Relaxed structures from a DFT study of Ga on Au's site in Au (Fm-3m)

They can include metastable forms and reference structures, such as a clean host or a free molecule. Learned potentials proposed many of the starting structures, and made any amorphous part.

A periodic cell (Au215Ga), relaxed in r2SCAN:
216
Lattice="0 12.3734 12.3734 12.3734 0 12.3734 12.3734 12.3734 0" pbc="T T T"
Ga 0 0 0
Au 2.041 2.041 0
Au 4.122 4.122 0
Au 6.187 6.187 0
Au 8.251 8.251 0
Au 10.332 10.332 0
Au 2.041 0 2.041
Au 0 2.041 2.041
Au 12.373 10.332 2.041
Au 10.332 12.373 2.041
Au 4.12 2.06 2.06
Au 2.06 4.12 2.06
Au 6.185 4.125 2.063
Au 4.125 6.185 2.063
Au 8.249 6.188 2.063
Au 6.188 8.249 2.063
Au 10.313 8.254 2.06
Au 8.254 10.313 2.06
Au 4.122 0 4.122
Au 2.06 2.06 4.12
Au 6.185 2.063 4.125
Au 0 4.122 4.122
Au 4.124 4.124 4.124
Au 8.249 4.125 4.125
Au 2.063 6.185 4.125
Au 6.187 6.187 4.125
Au 10.311 6.188 4.125
Au 4.125 8.249 4.125
Au 8.249 8.249 4.124
Au 12.373 8.251 4.122
Au 6.188 10.311 4.125
Au 10.313 10.313 4.12
Au 14.434 10.313 4.12
Au 8.251 12.373 4.122
Au 12.373 12.373 4.137
Au 10.313 14.434 4.12
Au 6.187 0 6.187
Au 4.125 2.063 6.185
Au 8.249 2.063 6.188
Au 2.063 4.125 6.185
Au 6.187 4.125 6.187
Au 10.311 4.125 6.188
Au 0 6.187 6.187
Au 4.125 6.187 6.187
Au 8.249 6.187 6.187
Au 12.373 6.187 6.187
Au 2.063 8.249 6.188
Au 6.187 8.249 6.187
Au 10.311 8.249 6.185
Au 14.436 8.249 6.185
Au 4.125 10.311 6.188
Au 8.249 10.311 6.185
Au 12.373 10.308 6.188
Au 16.498 10.311 6.185
Au 6.187 12.373 6.187
Au 10.308 12.373 6.188
Au 14.439 12.373 6.188
Au 8.249 14.436 6.185
Au 12.373 14.439 6.188
Au 10.311 16.498 6.185
Au 6.188 2.063 8.249
Au 4.125 4.125 8.249
Au 8.249 4.124 8.249
Au 2.063 6.188 8.249
Au 6.187 6.187 8.249
Au 10.311 6.185 8.249
Au 14.436 6.185 8.249
Au 4.124 8.249 8.249
Au 8.249 8.249 8.249
Au 12.373 8.248 8.248
Au 16.498 8.249 8.249
Au 6.185 10.311 8.249
Au 10.311 10.311 8.249
Au 14.436 10.311 8.249
Au 18.561 10.311 8.249
Au 8.248 12.373 8.248
Au 12.373 12.373 8.248
Au 16.499 12.373 8.248
Au 6.185 14.436 8.249
Au 10.311 14.436 8.249
Au 14.436 14.436 8.249
Au 8.249 16.498 8.249
Au 12.373 16.499 8.248
Au 10.311 18.561 8.249
Au 8.251 0 8.251
Au 10.313 2.06 8.254
Au 12.373 4.122 8.251
Au 0 8.251 8.251
Au 2.06 10.313 8.254
Au 4.122 12.373 8.251
Au 10.332 0 10.332
Au 12.373 2.041 10.332
Au 8.254 2.06 10.313
Au 6.188 4.125 10.311
Au 10.313 4.12 10.313
Au 14.434 4.12 10.313
Au 4.125 6.188 10.311
Au 8.249 6.185 10.311
Au 12.373 6.188 10.308
Au 16.498 6.185 10.311
Au 6.185 8.249 10.311
Au 10.311 8.249 10.311
Au 14.436 8.249 10.311
Au 18.561 8.249 10.311
Au 2.06 8.254 10.313
Au 0 10.332 10.332
Au 4.12 10.313 10.313
Au 8.249 10.311 10.311
Au 12.373 10.311 10.311
Au 16.498 10.311 10.311
Au 20.627 10.313 10.313
Au 2.041 12.373 10.332
Au 6.188 12.373 10.308
Au 10.311 12.373 10.311
Au 14.436 12.373 10.311
Au 18.559 12.373 10.308
Au 4.12 14.434 10.313
Au 8.249 14.436 10.311
Au 12.373 14.436 10.311
Au 16.498 14.436 10.311
Au 6.185 16.498 10.311
Au 10.311 16.498 10.311
Au 14.436 16.498 10.311
Au 8.249 18.561 10.311
Au 12.373 18.559 10.308
Au 10.313 20.627 10.313
Au 10.332 2.041 12.373
Au 8.251 4.122 12.373
Au 12.373 4.137 12.373
Au 6.187 6.187 12.373
Au 10.308 6.188 12.373
Au 14.439 6.188 12.373
Au 8.248 8.248 12.373
Au 12.373 8.248 12.373
Au 16.499 8.248 12.373
Au 4.122 8.251 12.373
Au 2.041 10.332 12.373
Au 6.188 10.308 12.373
Au 10.311 10.311 12.373
Au 14.436 10.311 12.373
Au 18.559 10.308 12.373
Au 4.137 12.373 12.373
Au 8.248 12.373 12.373
Au 12.373 12.373 12.373
Au 16.499 12.373 12.373
Au 20.61 12.373 12.373
Au 6.188 14.439 12.373
Au 10.311 14.436 12.373
Au 14.436 14.436 12.373
Au 18.559 14.439 12.373
Au 8.248 16.499 12.373
Au 12.373 16.499 12.373
Au 16.499 16.499 12.373
Au 10.308 18.559 12.373
Au 14.439 18.559 12.373
Au 12.373 20.61 12.373
Au 10.313 4.12 14.434
Au 8.249 6.185 14.436
Au 12.373 6.188 14.439
Au 6.185 8.249 14.436
Au 10.311 8.249 14.436
Au 14.436 8.249 14.436
Au 4.12 10.313 14.434
Au 8.249 10.311 14.436
Au 12.373 10.311 14.436
Au 16.498 10.311 14.436
Au 6.188 12.373 14.439
Au 10.311 12.373 14.436
Au 14.436 12.373 14.436
Au 18.559 12.373 14.439
Au 8.249 14.436 14.436
Au 12.373 14.436 14.436
Au 16.498 14.436 14.436
Au 20.627 14.434 14.434
Au 10.311 16.498 14.436
Au 14.436 16.498 14.436
Au 18.561 16.498 14.436
Au 12.373 18.559 14.439
Au 16.498 18.561 14.436
Au 14.434 20.627 14.434
Au 10.311 6.185 16.498
Au 8.249 8.249 16.498
Au 12.373 8.248 16.499
Au 6.185 10.311 16.498
Au 10.311 10.311 16.498
Au 14.436 10.311 16.498
Au 8.248 12.373 16.499
Au 12.373 12.373 16.499
Au 16.499 12.373 16.499
Au 10.311 14.436 16.498
Au 14.436 14.436 16.498
Au 18.561 14.436 16.498
Au 12.373 16.499 16.499
Au 16.498 16.498 16.498
Au 20.623 16.497 16.497
Au 14.436 18.561 16.498
Au 18.56 18.56 16.498
Au 16.497 20.623 16.497
Au 10.311 8.249 18.561
Au 8.249 10.311 18.561
Au 12.373 10.308 18.559
Au 10.308 12.373 18.559
Au 14.439 12.373 18.559
Au 12.373 14.439 18.559
Au 16.498 14.436 18.561
Au 14.436 16.498 18.561
Au 18.56 16.498 18.56
Au 16.498 18.56 18.56
Au 20.622 18.56 18.56
Au 18.56 20.622 18.56
Au 10.313 10.313 20.627
Au 12.373 12.373 20.61
Au 14.434 14.434 20.627
Au 16.497 16.497 20.623
Au 18.56 18.56 20.622
Au 20.623 20.623 20.623
